Relaxed structures from a DFT study of interstitial O at the asymmetric 61.9° grain boundary (1 -5 5)/(-7 -1 1) (Σ17) in fluorite CoSi2

They can include metastable forms and reference structures, such as a clean host or a free molecule. Learned potentials proposed many of the starting structures, and made any amorphous part.

The boundary with its guest (Co78O2Si156), relaxed in r2SCAN:
236
Lattice="7.5173 0 0.0015 1.8793 13.4211 0.0002 -3.7161 6.3064 29.4661" pbc="T T T"
Si 3.761 1.312 0.232
Si 7.517 1.313 0.236
Co 1.879 2.668 0.437
Co 5.639 2.672 0.432
Si 3.756 4.004 0.73
Si 7.517 4.001 0.727
Si 3.76 6.587 0.992
Si 7.525 6.58 0.98
Co 1.881 7.909 1.004
Co 5.647 7.894 0.988
Si 3.767 9.207 1.222
Si 7.522 9.215 1.222
Si 3.764 11.746 1.666
Si 7.519 11.753 1.663
Co 1.881 13.055 1.876
Co 5.638 13.059 1.88
Si 1.879 0.993 2.018
Si 5.639 0.993 2.012
Si 1.879 3.736 2.473
Si 5.639 3.738 2.466
Si 1.879 6.506 2.829
Si 5.644 6.499 2.821
Co 3.757 5.167 2.87
Co 7.522 5.161 2.864
Si 1.886 9.043 2.89
Si 5.661 9.027 2.868
Co 3.793 10.126 3.454
Co 7.514 10.158 3.472
Si 1.904 11.529 3.555
Si 5.648 11.558 3.576
Si 1.884 14.108 3.903
Si 5.626 14.132 3.895
Co 1.873 2.013 4.076
Co 5.63 2.011 4.055
Si -0.011 3.286 4.195
Si 3.755 3.291 4.191
Si 3.762 6.736 4.543
Si 7.531 6.724 4.545
Co 1.887 8.009 4.817
Co 5.653 8.001 4.802
Si 3.821 11.314 5.361
Si 7.533 11.337 5.398
Si 7.558 13.84 5.617
Co 3.753 4.903 5.745
Co 1.954 12.472 5.703
Si 3.735 13.93 5.714
Si 1.877 3.569 5.809
Si 5.619 3.6 5.788
Co -0.002 4.892 5.751
Co 5.651 12.635 5.842
Si 3.781 8.94 6.05
Si 7.526 8.946 6.058
Si 1.876 6.147 6.229
Si 5.638 6.145 6.195
Si 1.912 10.575 6.92
Si 5.65 10.597 6.922
O 8.121 14.49 7.125
Co 5.654 8.413 7.335
Co 1.892 8.39 7.367
Si 5.382 14.101 7.638
Si 2.187 14.059 7.671
Si 5.667 2.58 7.838
Si 1.859 2.61 7.915
Si 0.043 4.574 7.997
Si 3.736 4.594 7.992
Co 1.977 12.07 8.515
Co 5.623 12.102 8.495
Si 1.888 6.358 8.63
Si 5.649 6.469 8.594
Si 0.016 8.185 8.821
Si 3.771 8.18 8.826
Co 3.793 2.452 9.038
Co 0.032 2.541 9.168
Si 1.905 9.92 9.308
Si 5.657 9.936 9.302
Co 5.638 4.265 9.517
Si 7.55 11.832 9.687
Co 3.796 6.043 9.815
Co -0.024 6.051 9.821
Si 3.802 11.818 9.772
Si 1.907 13.725 10.133
Si 5.661 13.707 10.125
Si 7.545 15.447 10.454
Si 3.801 15.546 10.504
Co 0.023 9.675 10.565
Co 3.78 9.659 10.581
Si 0.101 4 10.905
Si 3.694 3.951 10.851
Si 1.898 5.809 11.195
Si 5.645 5.881 11.254
Co 3.786 13.447 11.404
Co 7.539 13.408 11.39
Si 0.017 7.621 11.566
Si 3.778 7.608 11.57
Si 1.899 9.462 11.92
Si 5.661 9.462 11.918
Co 5.652 3.707 12.039
Co 1.912 3.698 12.172
Si 0.027 11.279 12.264
Si 3.786 11.289 12.276
Si 1.9 13.148 12.697
Si 5.664 13.145 12.696
Co 1.897 7.363 12.861
Co 5.658 7.386 12.898
Si 7.549 15.012 13.047
Si 3.786 15.009 13.086
Si 0 3.423 13.432
Si 3.807 3.416 13.433
Co 1.908 11.037 13.586
Co 5.662 11.035 13.585
Si 1.899 5.272 13.825
Si 5.657 5.263 13.794
Si 0.025 7.116 14.192
Si 3.773 7.11 14.191
Co 1.889 14.744 14.364
Co 5.687 14.736 14.361
Si 1.903 8.943 14.551
Si 5.66 8.954 14.571
Si 0.026 10.773 14.896
Si 3.783 10.784 14.916
Co -0.001 4.991 15.106
Co 3.797 4.983 15.103
Si 1.913 12.617 15.276
Si 5.661 12.611 15.275
Si 3.787 14.455 15.642
Si 0.029 14.464 15.673
Co 0.024 8.692 15.882
Co 3.778 8.69 15.881
Si 1.879 16.311 16.034
Si 5.687 16.304 16.035
Si -1.862 4.715 16.42
Si 1.9 4.718 16.381
Co 0.028 12.341 16.569
Co 3.79 12.364 16.606
Si 0.022 6.582 16.771
Si 3.787 6.579 16.77
Si 1.901 8.438 17.191
Si 5.659 8.449 17.203
Co 3.775 16.029 17.294
Co 0.034 16.02 17.428
Si 0.025 10.265 17.549
Si 3.788 10.265 17.547
Si 1.908 12.119 17.897
Si 5.67 12.106 17.901
Co -1.852 6.319 18.077
Co 1.901 6.28 18.063
Si 0.042 13.846 18.212
Si 3.789 13.918 18.272
Si 5.586 15.727 18.562
Si 1.992 15.776 18.616
Co 1.907 10.068 18.886
Co 5.663 10.052 18.902
Si 1.885 4.181 18.963
Si -1.859 4.28 19.013
Si 0.026 6.02 19.342
Si 3.779 6.003 19.334
Co 5.71 13.676 19.646
Si 1.884 7.909 19.695
Co 1.89 13.684 19.652
Si -1.864 7.895 19.78
Co 0.049 15.462 19.95
Si 0.03 9.791 20.165
Si 3.781 9.807 20.159
Co 5.654 17.186 20.299
Co 1.894 17.275 20.429
Si 1.915 11.548 20.641
Si 5.67 11.542 20.646
Si 3.798 13.369 20.837
Si 0.038 13.258 20.873
Co 0.064 7.625 20.972
Co 3.71 7.657 20.952
Si 1.95 15.133 21.475
Si 5.644 15.153 21.47
Si 0.02 17.147 21.629
Si 3.827 17.117 21.552
Si 0.304 5.626 21.829
Si 3.499 5.668 21.796
Co 0.033 11.314 22.132
Co 3.794 11.337 22.099
O -2.44 5.237 22.343
Si 0.036 9.13 22.545
Si 3.774 9.152 22.547
Si 3.81 13.58 23.238
Si 0.049 13.582 23.272
Si -1.839 10.781 23.409
Si 1.906 10.787 23.417
Co 0.035 7.092 23.625
Co 1.934 14.824 23.722
Co 5.689 14.835 23.716
Si 0.068 16.127 23.679
Si 3.81 16.158 23.658
Si 1.951 5.797 23.753
Co 3.733 7.255 23.764
Si -1.871 5.887 23.85
Si -1.846 8.39 24.069
Si 1.865 8.413 24.106
Co 3.799 11.718 24.65
Co 0.033 11.726 24.665
Si -1.844 13.003 24.922
Si 1.925 12.991 24.924
Si 1.932 16.436 25.276
Si 5.697 16.441 25.272
Co 0.057 17.716 25.412
Co 3.814 17.714 25.391
Si 0.06 5.595 25.572
Si 3.802 5.619 25.564
Si 0.039 8.169 25.891
Si 3.782 8.198 25.912
Co -1.827 9.569 25.995
Co 1.894 9.601 26.013
Si 0.026 10.7 26.599
Si 3.801 10.684 26.577
Si 0.043 13.228 26.646
Si 3.807 13.221 26.638
Co -1.835 14.566 26.602
Co 1.93 14.56 26.597
Si 0.048 15.989 27.001
Si 3.807 15.991 26.994
Si 3.807 18.734 27.449
Si 0.048 18.734 27.455
Co 0.049 6.668 27.587
Co 3.805 6.672 27.591
Si -1.833 7.974 27.804
Si 1.922 7.981 27.801
Si -1.836 10.512 28.244
Si 1.92 10.521 28.245
Co 0.04 11.833 28.479
Co 3.806 11.818 28.463
Si -1.839 13.147 28.487
Si 1.926 13.14 28.475
Si -1.83 15.726 28.74
Si 1.93 15.723 28.737
Co 0.048 17.055 29.035
Co 3.807 17.059 29.03
Si -1.83 18.414 29.231
Si 1.926 18.415 29.235
